Relaxed structures from a DFT study of an O vacancy holding one H in amorphous In-Sn oxide (In:Sn = 9:1)

They can include metastable forms and reference structures, such as a clean host or a free molecule. Learned potentials proposed many of the starting structures, and made any amorphous part.

A periodic cell (HIn54O92Sn6, charge +1), relaxed in r2SCAN:
153
Lattice="12.6639 0 0 0 12.6639 0 0 0 12.6639" pbc="T T T"
O 11.258 6.237 0.06
O 0.482 4.38 0.182
In 10.844 4.188 0.255
O 11.569 2.142 0.481
O 8.711 3.677 0.541
O 3.355 2.729 0.621
In 7.175 5.218 0.561
O 11.264 11.577 0.617
In 3.967 4.83 0.73
In 1.206 2.44 0.803
O 1.606 0.389 1.04
In 10.231 0.643 1.149
O 6.12 2.002 1.154
O 7.511 9.178 1.34
O 5.457 6.227 1.392
In 10.57 7.781 1.365
In 5.604 8.287 1.468
O 1.704 10.353 1.52
O 2.286 5.98 1.743
In 7.289 11.376 1.78
In 1.877 8.239 1.854
In 0.214 11.814 1.936
O 8.366 0.546 1.994
In 0.251 5.431 2.18
O 8.937 6.749 2.267
O 12.483 7.484 2.279
O 3.869 8.972 2.29
In 4.419 1.973 2.372
O 11.076 4.428 2.425
In 3.43 11.168 2.362
O 5.392 11.894 2.406
Sn 7.579 2.35 2.542
O 7.228 4.442 2.602
O 4.357 4.099 2.739
O 1.002 3.389 2.76
O 10.359 9.195 2.927
O 11.422 0.605 2.953
O 3.318 0.541 3.343
In 9.232 4.997 3.362
In 8.317 8.529 3.36
In 5.678 5.687 3.517
In 11.747 2.594 3.572
O 6.259 7.775 3.559
O 9.142 2.844 3.725
In 2.617 4.63 3.703
O 7.707 10.562 3.666
O 6.106 1.797 3.856
O 0.805 11.668 3.908
O 1.418 8.553 4.098
In 11.898 8.565 4.164
O 3.696 6.694 4.3
O 0.991 5.724 4.49
O 3.972 10.639 4.45
In 5.339 12.348 4.521
In 4.679 8.652 4.67
In 2.324 1.182 5.081
O 0.273 1.592 5.12
O 10.926 6.964 5.113
O 3.097 3.248 5.164
In 1.869 10.439 5.228
In 11.936 12.266 5.191
O 11.239 3.618 5.307
O 8.637 5.361 5.306
O 5.691 4.832 5.363
Sn 2.103 7.153 5.501
O 8.635 8.573 5.467
In 8.473 10.749 5.565
In 5.592 2.787 5.689
O 12.325 10.018 5.705
O 4.392 1.044 5.872
In 12.059 5.45 5.946
O 6.842 12.068 5.935
O 9.951 12.185 5.936
In 9.275 3.445 6.179
O 2.901 8.871 6.221
O 2.086 12.148 6.39
Sn 9.301 6.901 6.48
O 5.369 7.976 6.595
O 7.42 2.699 6.742
O 0.555 7.287 6.949
O 3.091 6.055 6.984
In 12.487 2.419 7.079
In 2.871 3.938 7.13
In 5.473 5.918 7.108
O 0.678 4.447 7.229
O 12.244 0.249 7.302
O 10.368 5.163 7.344
O 10.327 2.146 7.547
O 2.137 2.036 7.587
In 12.145 9.097 7.609
O 7.745 10.223 7.604
O 4.591 11.113 7.643
O 7.587 6.658 7.698
In 3.532 0.302 7.756
O 10.3 8.077 7.831
Sn 10.275 0.128 7.931
O 4.997 3.906 7.859
Sn 6.495 11.9 7.908
In 3.376 9.454 8.133
In 6.564 8.568 8.165
O 10.884 10.791 8.199
O 5.506 0.912 8.325
O 1.29 10.011 8.487
In 1.504 6.196 8.55
O 8.396 0.133 8.735
In 6.629 2.558 8.67
In 9.341 9.621 8.906
In 0.507 11.925 8.9
In 11.146 4.55 9.221
O 12.482 2.842 9.251
O 2.539 4.504 9.294
O 4.969 9.107 9.431
O 2.296 0.157 9.529
O 5.516 6.241 9.459
O 2.544 7.816 9.553
In 1.966 2.455 9.7
O 7.594 3.993 9.791
O 11.345 0.012 9.871
In 7.772 6.134 9.855
O 7.89 8.411 9.863
O 6.495 11.362 9.853
O 9.825 5.985 9.983
In 4.527 4.487 10.144
O 0.022 6.015 10.076
O 11.915 9.005 10.134
O 4.026 2.482 10.312
In 4.379 7.552 10.717
In 1.351 9.226 10.681
O 9.217 10.729 10.714
O 6.889 1.477 10.802
Sn 7.988 12.356 10.821
O 10.428 3.455 10.928
In 11.013 7.302 10.916
In 11.639 1.727 10.965
H 3.165 10.205 11.036
O 0.638 11.162 11.107
In 5.091 10.754 11.241
In 8.427 2.82 11.331
O 1.079 1.714 11.429
In 11.192 10.729 11.393
O 3.391 5.853 11.596
In 2.152 12.508 11.729
O 9.384 0.885 11.751
In 1.264 5.988 11.835
O 7.634 6.713 11.913
In 7.938 8.915 11.939
In 5.081 1.847 11.975
O 5.613 4.157 12.055
O 5.416 8.801 12.079
O 4.214 12.494 12.071
O 10.103 8.777 12.243
O 7.083 11.274 12.341
O 1.37 7.978 12.371

A periodic cell (HIn54O92Sn6, charge +1), relaxed in HSE06:
153
Lattice="12.6639 0 0 0 12.6639 0 0 0 12.6639" pbc="T T T"
O 11.24 6.231 0.078
In 10.82 4.191 0.239
O 0.487 4.409 0.167
O 11.561 2.166 0.416
O 8.7 3.697 0.481
In 7.133 5.175 0.526
O 3.337 2.749 0.634
O 11.266 11.586 0.623
In 3.943 4.84 0.737
In 1.19 2.465 0.779
O 1.566 0.424 1.011
In 10.237 0.666 1.118
O 6.086 1.997 1.172
O 7.49 9.174 1.322
O 5.452 6.219 1.382
In 10.575 7.77 1.391
In 5.599 8.273 1.453
O 1.709 10.377 1.565
O 2.277 5.978 1.759
In 7.304 11.379 1.781
In 1.866 8.249 1.859
In 0.216 11.849 1.942
O 8.368 0.566 1.962
In 0.233 5.428 2.144
O 3.861 8.957 2.236
O 8.959 6.756 2.313
O 12.494 7.473 2.286
In 4.388 2.001 2.38
O 11.062 4.418 2.41
In 3.464 11.126 2.367
O 5.413 11.845 2.444
Sn 7.551 2.333 2.55
O 7.216 4.432 2.568
O 0.987 3.411 2.743
O 4.333 4.116 2.744
O 11.441 0.673 2.879
O 10.381 9.168 2.947
O 3.324 0.533 3.337
In 9.211 4.973 3.347
In 8.324 8.527 3.363
In 5.675 5.684 3.499
O 6.251 7.774 3.542
In 11.774 2.6 3.579
O 7.8 10.565 3.638
O 9.09 2.85 3.729
In 2.593 4.658 3.696
O 6.088 1.798 3.858
O 0.731 11.624 3.916
O 1.421 8.553 4.114
In 11.914 8.567 4.178
O 3.691 6.709 4.317
O 3.979 10.602 4.442
O 0.999 5.746 4.517
In 5.306 12.355 4.531
In 4.69 8.625 4.688
In 2.327 1.203 5.068
O 0.267 1.571 5.134
O 3.041 3.261 5.144
O 10.968 7 5.182
In 1.88 10.433 5.211
O 11.239 3.624 5.291
O 5.705 4.827 5.339
O 8.694 5.364 5.306
In 11.966 12.232 5.27
Sn 2.106 7.163 5.523
O 8.63 8.566 5.469
In 8.465 10.74 5.567
In 5.627 2.791 5.694
O 12.349 9.998 5.736
O 4.393 1.077 5.862
In 12.067 5.441 5.946
O 6.804 12.011 5.934
O 9.974 12.13 5.969
In 9.291 3.452 6.187
O 2.909 8.877 6.243
O 2.116 12.158 6.332
Sn 9.319 6.91 6.485
O 5.411 7.938 6.566
O 7.436 2.722 6.759
O 3.094 6.052 6.986
O 0.579 7.293 6.983
In 12.488 2.41 7.083
In 2.864 3.944 7.107
In 5.477 5.9 7.091
O 0.681 4.438 7.218
O 12.261 0.233 7.334
O 10.388 5.16 7.354
O 10.341 2.106 7.504
O 2.153 2.045 7.584
In 12.142 9.089 7.617
O 7.732 10.212 7.613
In 3.525 0.311 7.74
O 7.604 6.647 7.7
O 4.568 11.131 7.671
O 4.993 3.899 7.819
O 10.29 8.101 7.84
Sn 10.285 0.112 7.948
Sn 6.483 11.883 7.916
In 6.575 8.542 8.149
In 3.353 9.479 8.155
O 5.52 0.91 8.295
O 10.901 10.783 8.251
O 1.274 10.01 8.515
In 1.523 6.2 8.556
O 8.409 0.089 8.739
In 6.604 2.566 8.669
In 9.327 9.635 8.921
In 0.49 11.913 8.949
O 12.488 2.866 9.233
In 11.171 4.583 9.226
O 2.546 4.504 9.283
O 4.973 9.074 9.377
O 2.284 0.163 9.513
O 5.514 6.217 9.458
O 2.535 7.822 9.58
In 1.983 2.461 9.679
O 7.577 3.985 9.793
In 7.787 6.12 9.842
O 11.345 0.041 9.876
O 7.891 8.404 9.866
O 6.483 11.367 9.861
O 9.839 6.006 9.984
O 0.038 6.027 10.08
In 4.512 4.497 10.156
O 11.917 9.007 10.212
O 4.04 2.496 10.308
In 4.39 7.559 10.69
In 1.348 9.23 10.708
O 9.219 10.728 10.733
O 6.888 1.476 10.797
Sn 7.982 12.349 10.826
In 11.662 1.761 10.933
O 10.43 3.465 10.897
In 11.012 7.301 10.949
H 3.195 10.203 11.012
O 0.644 11.168 11.122
In 8.444 2.803 11.296
In 5.109 10.772 11.274
O 1.096 1.745 11.402
In 11.184 10.717 11.424
O 3.394 5.867 11.597
O 9.367 0.882 11.74
In 2.146 12.537 11.721
In 1.281 6.005 11.822
O 7.614 6.674 11.898
In 7.934 8.844 11.946
In 5.082 1.853 11.975
O 5.573 4.147 12.064
O 5.416 8.799 12.058
O 4.198 12.51 12.06
O 10.077 8.748 12.274
O 1.37 7.98 12.388
O 7.058 11.318 12.353

A periodic cell (In54O93Sn6), relaxed in r2SCAN:
153
Lattice="12.6639 0 0 0 12.6639 0 0 0 12.6639" pbc="T T T"
O 11.255 6.214 0.077
O 0.514 4.363 0.171
In 10.865 4.164 0.256
O 11.59 2.121 0.488
O 8.731 3.677 0.547
O 3.367 2.755 0.635
In 7.185 5.209 0.568
In 3.975 4.848 0.741
O 11.207 11.533 0.705
In 1.243 2.384 0.782
O 1.649 0.316 1.003
In 10.228 0.645 1.171
O 6.141 2.028 1.173
O 7.525 9.185 1.338
O 5.474 6.233 1.393
In 10.584 7.757 1.385
In 5.612 8.296 1.45
O 1.674 10.325 1.546
O 2.309 5.982 1.768
In 7.299 11.382 1.794
In 1.881 8.227 1.86
In 0.216 11.816 1.942
O 8.374 0.552 2.04
In 0.278 5.407 2.156
O 3.871 8.988 2.242
O 8.944 6.744 2.278
O 12.495 7.455 2.31
In 3.413 11.188 2.334
In 4.43 1.988 2.377
O 11.095 4.413 2.423
O 5.397 11.88 2.424
Sn 7.58 2.354 2.573
O 7.245 4.449 2.61
O 1.035 3.378 2.747
O 4.377 4.115 2.75
O 10.375 9.178 2.936
O 11.441 0.621 2.959
O 3.322 0.553 3.334
In 9.257 4.994 3.364
In 8.326 8.532 3.362
In 5.702 5.705 3.525
O 6.267 7.793 3.531
In 11.793 2.598 3.576
In 2.64 4.655 3.717
O 7.734 10.566 3.673
O 9.135 2.851 3.762
O 6.103 1.795 3.874
O 0.814 11.662 3.917
O 1.446 8.558 4.128
In 11.92 8.558 4.173
O 3.71 6.714 4.311
O 3.961 10.631 4.433
O 1.026 5.74 4.518
In 5.326 12.344 4.529
In 4.694 8.662 4.674
In 2.336 1.194 5.077
O 0.289 1.6 5.127
O 10.933 6.96 5.11
O 3.107 3.258 5.169
In 11.957 12.259 5.213
O 11.25 3.637 5.288
O 8.639 5.364 5.299
In 1.891 10.43 5.256
O 5.702 4.823 5.355
Sn 2.138 7.181 5.544
O 8.641 8.572 5.473
In 8.476 10.753 5.58
In 5.588 2.786 5.71
O 12.321 10.015 5.705
O 4.389 1.042 5.877
In 12.081 5.455 5.944
O 6.822 12.047 5.947
O 9.948 12.202 5.928
In 9.278 3.444 6.159
O 2.932 8.89 6.316
O 2.091 12.162 6.368
Sn 9.311 6.892 6.479
O 5.489 7.913 6.477
O 7.426 2.698 6.751
O 3.112 6.055 7.008
O 0.557 7.285 6.955
In 12.507 2.413 7.091
In 2.87 3.945 7.141
In 5.481 5.901 7.108
O 0.683 4.45 7.239
O 12.237 0.251 7.297
O 10.381 5.166 7.335
O 10.332 2.173 7.534
O 2.137 2.051 7.579
In 12.134 9.094 7.609
O 7.76 10.233 7.614
O 7.607 6.626 7.701
O 4.572 11.133 7.655
In 3.507 0.309 7.764
O 4.997 3.888 7.842
O 10.298 8.074 7.826
Sn 10.255 0.156 7.924
Sn 6.477 11.893 7.928
In 6.594 8.546 8.094
O 10.873 10.804 8.193
O 5.493 0.914 8.333
In 3.303 9.57 8.293
O 1.207 10.025 8.492
In 1.504 6.203 8.563
O 8.372 0.147 8.733
In 6.632 2.549 8.682
In 9.357 9.618 8.924
In 0.407 11.916 8.961
In 11.145 4.528 9.21
O 12.497 2.841 9.257
O 2.53 4.503 9.318
O 5.013 9.021 9.323
O 2.223 0.187 9.495
O 5.518 6.214 9.462
O 2.491 7.805 9.595
In 1.972 2.434 9.718
O 11.249 0.091 9.818
O 7.605 3.983 9.796
O 7.908 8.391 9.848
In 7.766 6.126 9.854
O 6.493 11.352 9.873
O 9.819 5.951 9.984
O 0.007 5.987 10.075
O 11.859 8.972 10.143
In 4.518 4.497 10.16
O 4.038 2.491 10.311
In 4.371 7.596 10.686
In 1.307 9.247 10.738
O 9.201 10.721 10.733
O 6.895 1.486 10.804
Sn 7.987 12.361 10.829
O 10.444 3.436 10.934
In 11.002 7.263 10.927
O 3.09 10.383 10.881
In 11.669 1.716 10.974
O 0.464 11.191 11.112
In 8.441 2.816 11.338
In 5.093 10.807 11.3
O 1.096 1.655 11.435
In 11.128 10.629 11.506
O 3.409 5.883 11.611
In 2.218 12.339 11.666
O 9.37 0.878 11.792
In 1.278 5.977 11.803
O 7.658 6.695 11.917
In 7.902 8.898 11.924
In 5.089 1.867 11.989
O 5.487 8.804 12.045
O 5.617 4.159 12.067
O 4.268 12.57 12.163
O 10.085 8.748 12.269
O 1.288 7.951 12.404
O 7.094 11.306 12.366

A periodic cell (In54O93Sn6), relaxed in HSE06:
153
Lattice="12.6639 0 0 0 12.6639 0 0 0 12.6639" pbc="T T T"
O 0.521 4.391 0.148
O 11.238 6.207 0.092
In 10.836 4.165 0.236
O 11.582 2.145 0.419
O 8.716 3.696 0.484
In 7.146 5.168 0.535
O 3.35 2.773 0.646
In 1.229 2.408 0.75
O 11.209 11.538 0.72
In 3.951 4.857 0.75
O 1.603 0.351 0.963
In 10.236 0.664 1.136
O 6.107 2.026 1.192
O 7.505 9.177 1.329
O 5.47 6.225 1.388
In 10.584 7.74 1.411
In 5.609 8.282 1.442
O 1.681 10.351 1.598
O 2.298 5.98 1.781
In 7.314 11.384 1.797
In 1.867 8.238 1.86
In 0.221 11.852 1.949
O 8.376 0.573 2.007
In 0.257 5.404 2.107
O 3.86 8.973 2.18
O 8.961 6.747 2.325
O 12.501 7.442 2.312
In 3.452 11.137 2.345
In 4.399 2.011 2.382
O 11.078 4.403 2.401
O 5.417 11.833 2.461
Sn 7.55 2.337 2.581
O 7.234 4.438 2.577
O 1.019 3.401 2.723
O 4.351 4.129 2.756
O 11.46 0.691 2.884
O 10.391 9.149 2.953
O 3.325 0.542 3.327
In 9.237 4.968 3.355
In 8.331 8.529 3.368
In 5.696 5.699 3.508
O 6.256 7.791 3.527
In 11.822 2.608 3.578
O 7.818 10.568 3.649
In 2.61 4.674 3.707
O 9.075 2.856 3.773
O 6.083 1.796 3.876
O 0.742 11.631 3.928
O 1.442 8.556 4.137
In 11.931 8.559 4.185
O 3.707 6.732 4.329
O 3.972 10.591 4.429
O 1.035 5.757 4.546
In 5.297 12.349 4.54
In 4.707 8.634 4.705
In 2.338 1.21 5.064
O 0.283 1.589 5.139
O 3.058 3.268 5.148
O 10.973 6.996 5.18
In 1.895 10.425 5.234
O 11.24 3.655 5.255
O 5.715 4.824 5.336
O 8.691 5.371 5.303
In 11.98 12.229 5.283
O 8.634 8.565 5.477
Sn 2.134 7.186 5.557
In 8.466 10.74 5.584
In 5.617 2.792 5.713
O 12.344 9.994 5.733
O 4.391 1.07 5.867
In 12.087 5.445 5.943
O 6.786 11.989 5.949
O 9.969 12.143 5.961
In 9.289 3.448 6.156
O 2.928 8.895 6.321
O 2.122 12.166 6.314
Sn 9.33 6.902 6.487
O 5.502 7.894 6.492
O 7.436 2.72 6.766
O 3.115 6.053 7.005
O 0.582 7.288 6.988
In 12.512 2.402 7.097
In 2.864 3.95 7.117
In 5.484 5.889 7.095
O 0.689 4.437 7.22
O 12.256 0.236 7.318
O 10.401 5.165 7.345
O 10.348 2.135 7.474
O 2.157 2.056 7.578
In 12.139 9.087 7.618
O 7.749 10.22 7.628
In 3.501 0.309 7.748
O 7.622 6.624 7.706
O 4.555 11.144 7.688
O 4.993 3.886 7.801
O 10.291 8.102 7.836
Sn 10.265 0.144 7.936
Sn 6.469 11.877 7.939
In 6.605 8.527 8.105
O 10.902 10.799 8.246
O 5.506 0.909 8.303
In 3.294 9.569 8.291
O 1.205 10.019 8.518
In 1.527 6.208 8.567
O 8.387 0.1 8.735
In 6.601 2.558 8.68
In 9.351 9.638 8.938
In 0.387 11.9 8.999
O 12.507 2.874 9.235
In 11.171 4.564 9.213
O 2.541 4.505 9.304
O 5.003 8.998 9.29
O 2.211 0.183 9.479
O 5.519 6.198 9.465
O 2.494 7.807 9.621
In 1.996 2.438 9.695
O 11.254 0.145 9.8
O 7.584 3.976 9.797
In 7.782 6.112 9.846
O 7.916 8.39 9.858
O 6.482 11.357 9.884
O 9.834 5.973 9.984
O 0.026 5.999 10.076
In 4.505 4.511 10.174
O 11.875 8.966 10.223
O 4.06 2.508 10.302
In 4.385 7.599 10.673
O 6.897 1.481 10.796
In 1.322 9.261 10.761
O 9.216 10.724 10.752
Sn 7.984 12.35 10.836
In 11.698 1.758 10.937
O 10.443 3.449 10.9
O 3.094 10.397 10.92
In 11.006 7.261 10.956
O 0.454 11.197 11.124
In 8.458 2.797 11.3
In 5.096 10.825 11.327
O 1.115 1.69 11.402
O 3.412 5.893 11.614
In 11.126 10.592 11.556
In 2.214 12.358 11.657
O 9.351 0.874 11.781
In 1.295 5.998 11.789
O 7.637 6.66 11.905
In 7.894 8.837 11.936
In 5.093 1.874 11.987
O 5.488 8.803 12.032
O 5.578 4.152 12.077
O 4.258 12.595 12.147
O 10.063 8.722 12.3
O 1.295 7.955 12.416
O 7.079 11.335 12.379

A periodic cell (HIn54O92Sn6, net moment 1 μB), relaxed in r2SCAN:
153
Lattice="12.6639 0 0 0 12.6639 0 0 0 12.6639" pbc="T T T"
O 10.975 6.112 0.178
In 10.644 4.069 0.295
O 11.533 2.134 0.485
O 8.547 3.553 0.537
O 11.146 11.533 0.507
In 7.179 5.313 0.64
In 1.21 2.384 0.794
O 3.351 2.866 0.798
In 3.959 5.037 0.837
In 10.175 0.608 1.115
O 1.431 0.299 1.16
O 6.057 2.036 1.326
In 0.135 5.81 1.355
In 10.558 7.972 1.371
O 7.699 9.211 1.369
O 5.518 6.355 1.5
In 5.707 8.435 1.612
O 3.793 9.064 1.572
O 1.486 10.251 1.56
In 7.454 11.419 1.828
O 2.186 5.976 1.899
In 12.648 11.64 1.949
O 8.322 0.668 1.951
In 3.422 11.179 1.967
In 1.952 8.241 2.083
O 12.487 7.655 2.224
O 11.352 4.489 2.288
Sn 7.701 2.567 2.419
O 9.107 6.876 2.421
O 5.509 11.501 2.418
O 7.338 4.645 2.635
In 4.516 2.269 2.74
O 11.292 0.513 2.932
O 1.052 2.801 2.866
O 4.264 4.363 2.878
O 10.489 9.382 2.949
O 3.491 0.526 3.155
O 9.392 2.941 3.4
In 8.439 8.667 3.429
In 11.578 2.579 3.463
In 2.262 4.447 3.523
In 9.588 5.132 3.463
In 5.692 5.891 3.618
O 6.351 8.021 3.643
O 8.108 10.77 3.689
O 6.348 2.236 3.854
O 0.691 11.818 3.895
O 3.694 10.513 4.107
O 1.384 8.554 4.15
In 11.895 8.552 4.21
In 1.816 1.118 4.297
O 3.934 7.185 4.352
In 5.139 12.105 4.379
O 1.209 5.76 4.657
O 2.928 2.983 4.931
O 11.168 3.945 4.993
O 10.915 6.922 5.059
In 4.965 8.964 5.054
In 1.817 10.486 5.124
O 12.595 1.593 5.165
In 11.734 12.232 5.2
O 8.65 5.322 5.297
O 5.659 5.054 5.474
Sn 2.292 7.246 5.499
O 8.623 8.589 5.53
O 4.967 1.082 5.624
In 5.921 2.999 5.741
O 12.304 10.062 5.719
In 8.268 10.756 5.716
O 6.038 10.729 5.757
In 12.197 5.498 5.938
O 2.184 12.399 5.903
O 9.833 12.229 6.082
In 9.507 3.542 6.24
O 2.881 9.04 6.283
Sn 9.276 6.88 6.462
O 7.715 2.628 6.686
In 2.998 3.874 6.821
O 0.62 7.29 6.901
O 3.195 6.029 6.957
In 3.638 0.507 7.053
O 5.32 8.315 7.099
In 0.027 2.266 7.189
O 0.851 4.32 7.152
O 10.522 5.144 7.328
In 5.591 6.188 7.255
O 12.348 0.124 7.384
O 10.523 2.147 7.539
O 2.288 2.057 7.712
O 4.948 3.904 7.72
O 7.701 6.385 7.661
In 12.132 9.078 7.663
O 7.962 10.643 7.746
O 10.312 8.027 7.771
Sn 10.333 0.081 8.037
In 6.017 10.145 8.057
O 4.154 11.356 8.114
O 5.332 1.13 8.278
In 3.189 9.333 8.284
O 10.85 10.745 8.347
In 1.58 6.061 8.393
In 7.165 2.012 8.547
O 1.223 9.994 8.481
In 9.236 9.47 8.856
In 0.569 11.858 9.042
O 8.613 0.564 9.072
In 11.125 4.476 9.215
O 12.56 2.802 9.324
O 5.572 6.156 9.484
O 2.527 7.625 9.516
O 7.298 3.786 9.739
O 2.665 4.508 9.702
O 4.735 9.35 9.717
O 2.413 0.097 9.757
Sn 4.568 0.097 9.761
In 2.01 2.453 9.79
O 0.029 5.815 9.819
In 7.84 6.25 9.765
In 4.968 4.175 9.885
O 7.793 8.412 9.873
O 6.265 11.512 9.913
O 11.4 12.659 9.941
O 9.885 5.969 10.004
O 11.938 8.877 10.041
O 4.075 2.184 10.451
In 4.519 7.511 10.695
O 9.124 10.687 10.684
O 10.321 3.392 10.909
In 1.284 8.938 10.852
Sn 7.955 12.314 10.868
O 6.7 1.346 10.964
In 11.621 1.721 11.003
In 11.261 7.141 10.999
O 0.571 10.995 11.108
In 8.306 2.746 11.29
In 1.583 5.6 11.29
In 11.123 10.631 11.275
O 1.08 1.61 11.475
H 2.869 9.464 11.511
In 5.202 10.521 11.591
O 9.318 0.886 11.791
O 3.454 6.226 11.898
O 7.803 6.585 11.892
In 8.016 8.766 11.932
In 1.938 12.32 11.913
O 5.558 4.239 12.076
O 0.65 7.342 12.109
O 5.755 8.605 12.113
O 10.197 8.739 12.165
In 5.06 2.149 12.27
O 7.072 11.313 12.414
O 3.895 11.877 12.526
O 0.634 4.289 12.62

A periodic cell (HIn54O92Sn6, net moment 1 μB), relaxed in HSE06:
153
Lattice="12.6639 0 0 0 12.6639 0 0 0 12.6639" pbc="T T T"
O 10.993 6.094 0.181
In 10.605 4.067 0.289
O 11.526 2.157 0.429
O 8.527 3.539 0.497
O 11.154 11.533 0.544
In 7.123 5.254 0.599
In 1.216 2.394 0.786
O 3.362 2.868 0.781
In 3.915 5.034 0.833
O 1.432 0.32 1.122
In 10.181 0.623 1.092
O 6.051 2.064 1.303
In 0.128 5.777 1.372
In 10.578 7.942 1.401
O 7.648 9.189 1.37
O 5.497 6.314 1.494
In 5.684 8.381 1.581
O 3.785 9.026 1.612
O 1.493 10.265 1.648
In 7.428 11.416 1.834
O 8.322 0.657 1.927
O 2.172 5.974 1.915
In 3.447 11.14 1.963
In 0.011 11.695 1.959
In 1.937 8.24 2.115
O 12.5 7.626 2.236
O 11.325 4.475 2.277
Sn 7.688 2.544 2.407
O 9.129 6.868 2.447
O 5.499 11.576 2.437
O 7.334 4.628 2.603
In 4.509 2.262 2.703
O 11.324 0.579 2.864
O 1.05 2.821 2.856
O 4.238 4.349 2.877
O 10.486 9.337 2.969
O 3.47 0.552 3.166
O 9.376 2.933 3.365
In 9.525 5.092 3.436
In 8.424 8.649 3.416
In 11.579 2.587 3.471
In 2.252 4.45 3.54
In 5.662 5.88 3.606
O 6.334 7.995 3.616
O 8.11 10.745 3.673
O 6.326 2.241 3.833
O 0.662 11.832 3.926
O 3.705 10.503 4.105
O 1.379 8.55 4.176
In 11.898 8.56 4.228
In 1.816 1.138 4.317
O 3.925 7.184 4.378
In 5.1 12.12 4.398
O 1.225 5.765 4.684
O 2.898 2.999 4.951
O 11.16 3.939 4.998
In 4.978 8.955 5.033
O 10.957 6.962 5.136
In 1.833 10.488 5.105
O 12.601 1.595 5.18
O 8.7 5.335 5.308
In 11.78 12.223 5.289
O 5.704 5.058 5.46
Sn 2.294 7.255 5.529
O 8.623 8.579 5.507
O 4.972 1.092 5.644
In 5.93 3.002 5.721
O 12.329 10.059 5.738
O 6.038 10.734 5.731
In 8.276 10.739 5.698
In 12.202 5.491 5.938
O 2.231 12.396 5.88
O 9.855 12.201 6.095
In 9.521 3.562 6.269
O 2.879 9.053 6.306
Sn 9.293 6.903 6.462
O 7.719 2.648 6.673
In 2.987 3.885 6.825
O 0.634 7.297 6.926
O 3.192 6.028 6.961
O 5.37 8.299 7.04
In 3.636 0.526 7.068
In 0.022 2.277 7.2
O 0.847 4.322 7.152
In 5.623 6.191 7.236
O 10.541 5.136 7.349
O 12.367 0.131 7.402
O 10.526 2.123 7.521
O 2.29 2.067 7.719
O 4.94 3.91 7.688
O 7.729 6.389 7.667
In 12.124 9.082 7.663
O 7.946 10.593 7.717
O 10.299 8.061 7.779
Sn 10.34 0.086 8.048
In 5.995 10.144 8.006
O 4.155 11.366 8.111
O 5.334 1.125 8.291
In 3.152 9.37 8.303
O 10.858 10.762 8.345
In 1.586 6.064 8.397
In 7.177 1.977 8.512
O 1.191 9.996 8.522
In 9.242 9.507 8.874
O 8.607 0.545 9.065
In 0.546 11.861 9.077
In 11.139 4.514 9.237
O 12.568 2.837 9.318
O 5.587 6.15 9.469
O 2.521 7.635 9.511
O 7.28 3.718 9.722
O 2.662 4.525 9.698
O 4.739 9.33 9.673
O 2.408 0.092 9.752
Sn 4.584 0.089 9.767
In 2.026 2.474 9.786
In 4.987 4.166 9.841
O 0.038 5.838 9.822
In 7.861 6.291 9.763
O 11.404 0.041 9.927
O 7.848 8.421 9.919
O 6.282 11.489 9.903
O 9.896 5.991 10.025
O 11.905 8.904 10.087
O 4.085 2.213 10.433
In 4.499 7.498 10.661
O 9.163 10.717 10.682
In 1.263 8.951 10.848
O 10.314 3.396 10.889
Sn 7.949 12.297 10.876
O 6.695 1.314 10.989
In 11.653 1.758 10.979
In 11.264 7.156 11.025
O 0.556 11.017 11.136
In 8.316 2.708 11.259
In 1.581 5.627 11.289
In 11.121 10.616 11.34
O 1.104 1.635 11.46
H 2.854 9.477 11.462
In 5.221 10.507 11.559
O 9.303 0.871 11.786
O 3.445 6.239 11.9
O 7.779 6.552 11.896
In 1.961 12.333 11.894
In 8.01 8.715 11.971
O 5.532 4.254 12.051
O 0.637 7.359 12.092
O 5.724 8.588 12.09
In 5.073 2.181 12.24
O 10.178 8.726 12.218
O 7.077 11.285 12.415
O 3.866 11.77 12.541
O 0.689 4.307 12.631
